Relaxed surfaces of Fe3Pt (Immm)

Miller indices refer to the conventional cell with roughly a = 2.9 Å, b = 4.2 Å, c = 8.4 Å. A slab's termination, or an adsorbate's site, needn't be the most stable one. Unless it was free, the lattice is the bulk crystal's, which may come from another functional.

A (001) slab (9 Fe and 3 Pt atoms, net moment 28 μB), relaxed in r2SCAN with the first 4 atoms held:
12
Lattice="2.8984 0 0 0 4.2362 0 0 0 24.8099" pbc="T T F"
Fe 0 2.118 11.317
Fe 1.449 0 11.464
Fe 0 0 13.493
Pt 1.449 2.118 13.493
Fe 1.449 0 7.13
Fe 0 2.118 7.286
Pt 0 0 9.281
Fe 1.449 2.118 9.283
Fe 1.449 0 15.534
Fe 0 2.118 15.675
Pt 0 0 17.627
Fe 1.449 2.118 17.776

A (112) slab (15 Fe and 5 Pt atoms, net moment 47.1 μB), relaxed in r2SCAN:
20
Lattice="4.9276 0 0 0.9684 5.0406 0 0 0 22.6103" pbc="T T F"
Fe 1.06 4.947 7.051
Pt 0.536 2.42 7.191
Fe 3.169 3.642 7.17
Fe 2.714 1.092 7.257
Fe 1.299 0.517 9.202
Fe 4.084 1.789 9.199
Pt 4.579 4.33 9.22
Fe 1.918 3.039 9.259
Pt 2.739 1.14 11.305
Fe 5.39 2.412 11.257
Fe 3.223 3.661 11.305
Fe 1.055 4.91 11.353
Fe 1.394 0.492 13.411
Fe 4.178 1.764 13.408
Pt 1.866 2.992 13.39
Fe 4.528 4.283 13.352
Fe 2.763 1.189 15.353
Fe 3.276 3.68 15.44
Pt 0.981 4.902 15.419
Fe 0.458 2.375 15.559

A (010) slab (15 Fe and 5 Pt atoms, net moment 46.5 μB), relaxed in r2SCAN:
20
Lattice="2.8984 0 0 0 8.4131 0 0 0 22.6923" pbc="T T F"
Fe 0 0 7.057
Fe 1.449 2.053 7.19
Pt 0 4.207 7.157
Fe 1.449 6.36 7.19
Pt 1.449 0 9.198
Fe 1.449 4.207 9.206
Fe 0 2.161 9.264
Fe 0 6.252 9.264
Fe 0 0 11.346
Fe 1.449 2.029 11.346
Pt 0 4.207 11.346
Fe 1.449 6.384 11.346
Fe 0 2.161 13.428
Fe 0 6.252 13.428
Pt 1.449 0 13.494
Fe 1.449 4.207 13.487
Fe 1.449 2.053 15.503
Pt 0 4.207 15.535
Fe 1.449 6.36 15.503
Fe 0 0 15.636

A (011) slab (9 Fe and 3 Pt atoms, net moment 28.3 μB), relaxed in r2SCAN with the first 4 atoms held:
12
Lattice="2.8984 0 0 1.4492 4.7097 0 0 0 24.658" pbc="T T F"
Fe 2.898 1.905 10.894
Fe 1.449 0.092 11.806
Pt 1.449 2.858 12.785
Fe 2.898 0.913 13.764
Fe 1.449 4.619 7.141
Fe 2.898 2.955 8.093
Pt 1.449 0.964 8.945
Fe 1.449 3.744 10.01
Fe 2.898 3.844 14.742
Fe 1.449 1.938 15.521
Pt 2.898 0.05 16.673
Fe 2.898 2.643 17.301

A (101) slab (24 Fe and 8 Pt atoms, net moment 75.8 μB), relaxed in r2SCAN:
32
Lattice="4.9276 0 0 -1.2859 7.6497 0 0 0 25.1814" pbc="T T F"
Fe -1.178 7.597 7.197
Fe 2.795 0.961 7.874
Fe -0.074 4.793 7.873
Pt 0.511 2.098 8.405
Pt 2.409 5.891 8.404
Fe 3.134 3.235 9.064
Fe 0.089 6.977 9.13
Fe 4.093 0.39 9.797
Fe 1.011 4.213 9.836
Fe 1.924 1.457 10.509
Fe 3.735 5.238 10.526
Pt -0.366 2.521 11.202
Pt 1.47 6.336 11.234
Fe 2.295 3.6 11.897
Fe -0.823 7.431 11.869
Fe 3.223 0.82 12.582
Fe 0.116 4.628 12.599
Fe 1.044 1.848 13.285
Fe 2.876 5.666 13.312
Pt 0.583 6.761 13.948
Pt 3.705 2.927 13.98
Fe 4.531 0.21 14.655
Fe 1.414 3.992 14.673
Fe 2.328 1.235 15.345
Fe -0.755 5.058 15.384
Fe 0.205 2.213 16.118
Fe 1.964 6.121 16.051
Pt 2.828 3.35 16.776
Pt -0.356 7.206 16.778
Fe 3.413 0.655 17.309
Fe 0.543 4.487 17.307
Fe 3.231 5.501 17.985

A (110) slab (30 Fe and 10 Pt atoms, net moment 94.2 μB), relaxed in r2SCAN:
40
Lattice="5.1328 0 0 0 8.4131 0 0 0 26.1805" pbc="T T F"
Fe 1.151 0 7.118
Pt 3.691 0 7.196
Fe 4.803 2.087 8.349
Fe 4.803 6.326 8.349
Fe 2.192 2.048 8.388
Fe 2.192 6.365 8.388
Fe 0.72 4.207 9.298
Pt 3.268 4.207 9.349
Fe 3.134 0 9.548
Pt 0.607 0 9.576
Fe 4.023 2.041 10.702
Fe 1.465 2.184 10.702
Fe 1.465 6.229 10.702
Fe 4.023 6.372 10.702
Fe 2.384 4.207 11.798
Pt 4.948 4.207 11.828
Fe 4.823 0 11.948
Pt 2.258 0 11.958
Fe 0.588 2.034 13.107
Fe 3.17 2.173 13.073
Fe 3.17 6.24 13.073
Fe 0.588 6.379 13.107
Pt 1.499 4.207 14.222
Fe 4.067 4.207 14.232
Fe 1.373 0 14.382
Pt 3.942 0 14.352
Fe 2.293 2.023 15.478
Fe 4.867 2.166 15.479
Fe 4.867 6.247 15.479
Fe 2.293 6.391 15.478
Fe 0.624 4.207 16.632
Pt 3.151 4.207 16.604
Pt 0.49 0 16.831
Fe 3.038 0 16.882
Fe 4.087 2.119 17.831
Fe 1.565 2.158 17.792
Fe 1.565 6.255 17.792
Fe 4.087 6.294 17.831
Pt 0.067 4.207 18.984
Fe 2.607 4.207 19.062

A (114) slab (42 Fe and 14 Pt atoms, net moment 132.1 μB), relaxed in r2SCAN:
56
Lattice="5.1328 0 0 1.414 12.741 0 0 0 25.2767" pbc="T T F"
Fe 1.522 1.904 7.187
Pt 4.1 1.934 7.295
Fe 2.459 4.076 7.92
Fe 3.082 10.37 7.93
Fe 5.099 4.098 8.026
Fe 5.712 10.425 8.129
Fe 0.016 0.013 8.588
Fe 0.798 6.47 8.568
Pt 3.974 12.697 8.619
Pt 3.383 6.37 8.715
Fe 1.724 8.584 9.395
Fe 4.277 8.657 9.41
Fe 0.811 2.227 9.479
Fe 3.344 2.325 9.592
Pt 1.604 4.593 10.275
Fe 4.193 4.587 10.267
Pt 2.333 10.969 10.288
Fe 4.909 10.95 10.271
Fe 4.309 0.442 11.019
Fe 5.112 6.813 10.974
Fe 1.749 0.525 11.115
Fe 2.531 6.902 11.082
Fe 3.324 9.147 11.807
Pt 5.888 9.143 11.823
Fe 2.512 2.793 11.88
Pt 5.085 2.778 11.887
Fe 3.387 5.02 12.584
Fe 4.093 11.388 12.584
Fe 0.816 5.109 12.693
Fe 1.524 11.482 12.692
Fe 1.691 7.336 13.397
Pt 4.251 7.351 13.389
Fe 0.879 0.983 13.469
Pt 3.448 0.986 13.454
Fe 1.672 3.227 14.195
Fe 2.454 9.604 14.162
Fe 4.224 3.316 14.303
Fe 5.027 9.687 14.258
Pt 2.599 5.536 15.002
Fe 5.143 5.542 15.01
Pt 3.284 11.901 14.989
Fe 5.841 11.92 15.006
Fe 5.992 7.805 15.684
Fe 3.392 7.902 15.798
Fe 2.479 1.545 15.881
Fe 5.059 1.473 15.867
Pt 0.82 3.76 16.562
Fe 3.405 3.659 16.709
Fe 4.187 10.117 16.689
Pt 1.644 10.173 16.658
Fe 5.038 12.445 17.148
Fe 4.237 6.032 17.251
Fe 2.535 12.5 17.347
Fe 1.745 6.054 17.357
Pt 5.236 8.195 17.982
Fe 2.681 8.225 18.09

A (012) slab (24 Fe and 8 Pt atoms, net moment 75 μB), relaxed in r2SCAN:
32
Lattice="2.8984 0 0 0 11.9398 0 0 0 24.7715" pbc="T T F"
Pt 1.449 1.481 7.191
Fe 1.449 7.21 7.207
Fe 1.449 4.495 7.313
Fe 1.449 10.811 7.297
Pt 0 8.967 8.444
Fe 0 2.999 8.602
Fe 0 6.024 8.648
Fe 0 0.075 8.786
Fe 1.449 10.419 10.114
Fe 1.449 1.619 10.19
Pt 1.449 4.475 10.185
Fe 1.449 7.507 10.165
Pt 0 0.004 11.63
Fe 0 6.065 11.599
Fe 0 9.056 11.566
Fe 0 2.962 11.722
Fe 1.449 4.594 13.049
Pt 1.449 7.553 13.141
Fe 1.449 1.492 13.173
Fe 1.449 10.44 13.205
Fe 0 0.05 14.606
Pt 0 3.082 14.587
Fe 0 5.938 14.582
Fe 0 9.077 14.657
Fe 1.449 7.482 15.985
Fe 1.449 1.533 16.124
Fe 1.449 4.558 16.169
Pt 1.449 10.53 16.327
Fe 0 3.061 17.459
Fe 0 8.685 17.474
Fe 0 0.347 17.565
Pt 0 6.076 17.58

A (013) slab (30 Fe and 10 Pt atoms, net moment 94.1 μB), relaxed in r2SCAN:
40
Lattice="2.8984 0 0 0 15.2409 0 0 0 25.9119" pbc="T T F"
Fe 0 15.121 7.265
Fe 0 12.398 7.832
Fe 1.449 4.652 7.893
Pt 1.449 1.799 8.218
Pt 0 9.263 8.297
Fe 0 6.618 8.782
Fe 1.449 14.112 8.856
Fe 1.449 11.082 9.336
Fe 0 3.536 9.46
Fe 0 0.645 10.048
Fe 1.449 8.221 10.116
Pt 1.449 5.336 10.615
Pt 0 12.847 10.631
Fe 1.449 2.428 11.161
Fe 0 10.046 11.167
Fe 1.449 14.674 11.723
Fe 0 7.077 11.812
Fe 0 4.108 12.414
Fe 1.449 11.701 12.458
Pt 0 1.193 12.935
Pt 1.449 8.848 12.977
Fe 1.449 5.933 13.498
Fe 0 13.581 13.454
Fe 1.449 2.964 14.1
Fe 0 10.608 14.189
Fe 1.449 15.236 14.745
Fe 0 7.613 14.751
Pt 0 4.705 15.297
Pt 1.449 12.435 15.281
Fe 0 1.82 15.796
Fe 1.449 9.396 15.864
Fe 1.449 6.505 16.452
Fe 0 14.2 16.576
Fe 1.449 3.423 17.13
Fe 0 11.17 17.056
Pt 1.449 0.778 17.615
Pt 0 8.242 17.694
Fe 0 5.389 18.019
Fe 1.449 12.884 18.08
Fe 1.449 10.161 18.647

A (100) slab (24 Fe and 8 Pt atoms, net moment 75.8 μB), relaxed in r2SCAN:
32
Lattice="4.2362 0 0 0 8.4131 0 0 0 24.3645" pbc="T T F"
Pt 2.118 0 7.144
Fe 0 1.798 7.096
Fe 2.118 4.207 7.102
Fe 0 6.615 7.096
Pt 0 4.207 8.359
Fe 2.118 2.18 8.512
Fe 2.118 6.233 8.512
Fe 0 0 8.579
Fe 0 2.074 9.983
Fe 2.118 4.207 9.972
Fe 0 6.339 9.983
Pt 2.118 0 10.058
Fe 2.118 2.18 11.447
Pt 0 4.207 11.425
Fe 2.118 6.233 11.447
Fe 0 0 11.457
Pt 2.118 0 12.94
Fe 0 2.026 12.917
Fe 2.118 4.207 12.908
Fe 0 6.387 12.917
Pt 0 4.207 14.306
Fe 0 0 14.392
Fe 2.118 2.132 14.381
Fe 2.118 6.281 14.381
Fe 2.118 4.207 15.786
Fe 0 2.026 15.853
Fe 0 6.387 15.853
Pt 2.118 0 16.006
Pt 0 4.207 17.22
Fe 0 0 17.262
Fe 2.118 2.408 17.268
Fe 2.118 6.005 17.268

A (121) slab (42 Fe and 14 Pt atoms, net moment 132.2 μB), relaxed in r2SCAN:
56
Lattice="4.9276 0 0 2.1238 12.5089 0 0 0 25.9509" pbc="T T F"
Pt 2.495 12.243 7.289
Fe 3.972 1.917 7.807
Fe 2.53 8.139 7.815
Fe 6.058 10.249 7.816
Fe 2.602 4.136 7.902
Fe 4.802 12.351 8.421
Fe 1.179 6.076 8.501
Pt 1.426 2.073 8.754
Pt 4.862 8.259 8.796
Fe 3.369 10.368 9.108
Fe 4.792 4.074 9.175
Fe 3.519 6.193 9.405
Fe 0.004 0.012 9.647
Fe 3.626 2.054 10.148
Fe 2.203 8.289 10.117
Pt 2.19 4.243 10.447
Pt 5.695 10.486 10.416
Fe 2.152 0.105 10.888
Fe 5.65 6.344 10.869
Fe 0.879 2.211 11.323
Fe 4.381 8.459 11.292
Fe 3.049 10.532 11.727
Fe 4.459 4.275 11.753
Pt 3.039 6.43 12.075
Pt 4.451 0.178 12.155
Fe 3.019 2.334 12.581
Fe 1.602 8.585 12.551
Fe 1.705 4.412 12.975
Fe 5.231 10.666 12.975
Fe 1.808 0.239 13.4
Fe 5.318 6.49 13.37
Pt 3.887 8.646 13.796
Pt 5.299 2.393 13.876
Fe 3.879 4.548 14.198
Fe 2.484 10.8 14.224
Fe 2.531 6.613 14.628
Fe 3.957 0.364 14.659
Fe 2.688 2.479 15.081
Fe 6.185 8.718 15.063
Pt 1.22 4.581 15.504
Pt 4.766 10.846 15.535
Fe 1.207 0.534 15.834
Fe 4.712 6.769 15.803
Fe 3.405 8.811 16.304
Fe 4.818 2.631 16.546
Fe 3.545 4.749 16.776
Fe 2.164 10.964 16.843
Pt 3.475 0.565 17.155
Pt 1.984 6.751 17.197
Fe 2.231 2.747 17.449
Fe 5.659 8.981 17.53
Fe 0.807 4.687 18.049
Fe 0.879 0.685 18.136
Fe 4.365 6.907 18.144
Fe 4.403 11.083 18.135
Pt 3.038 9.089 18.662

A (015) slab (42 Fe and 14 Pt atoms, net moment 132.2 μB), relaxed in r2SCAN:
56
Lattice="2.8984 0 0 0 22.7905 0 0 0 25.1664" pbc="T T F"
Pt 1.449 20.653 7.19
Fe 1.449 4.621 7.716
Fe 0 16.035 7.716
Fe 0 22.683 7.845
Fe 1.449 11.235 8.013
Fe 0 6.665 8.246
Fe 1.449 18.121 8.187
Pt 1.449 1.912 8.619
Pt 0 13.31 8.626
Fe 1.449 8.644 9.039
Fe 0 19.993 9.15
Fe 0 3.873 9.485
Fe 1.449 15.272 9.484
Fe 1.449 22.041 9.742
Fe 0 10.609 9.778
Pt 0 17.284 10.232
Pt 1.449 5.886 10.261
Fe 0 1.189 10.641
Fe 1.449 12.584 10.655
Fe 0 7.889 10.959
Fe 1.449 19.249 11.033
Fe 1.449 3.182 11.386
Fe 0 14.571 11.388
Pt 1.449 9.852 11.798
Pt 0 21.243 11.77
Fe 0 5.086 12.291
Fe 1.449 16.492 12.252
Fe 1.449 0.41 12.58
Fe 0 11.816 12.587
Fe 1.449 7.14 12.875
Fe 0 18.525 12.915
Pt 0 2.375 13.369
Pt 1.449 13.774 13.396
Fe 0 9.044 13.781
Fe 1.449 20.446 13.778
Fe 0 15.768 14.133
Fe 1.449 4.338 14.208
Fe 1.449 11.038 14.525
Fe 0 22.433 14.511
Pt 0 6.341 14.906
Pt 1.449 17.733 14.935
Fe 1.449 1.617 15.388
Fe 0 12.976 15.424
Fe 1.449 8.354 15.681
Fe 0 19.745 15.682
Fe 1.449 15.024 16.017
Fe 0 3.583 16.127
Pt 0 10.314 16.548
Pt 1.449 21.707 16.541
Fe 1.449 5.562 16.92
Fe 0 16.896 16.98
Fe 0 0.991 17.153
Fe 1.449 12.334 17.321
Fe 0 7.606 17.45
Fe 1.449 18.982 17.451
Pt 0 14.363 17.976
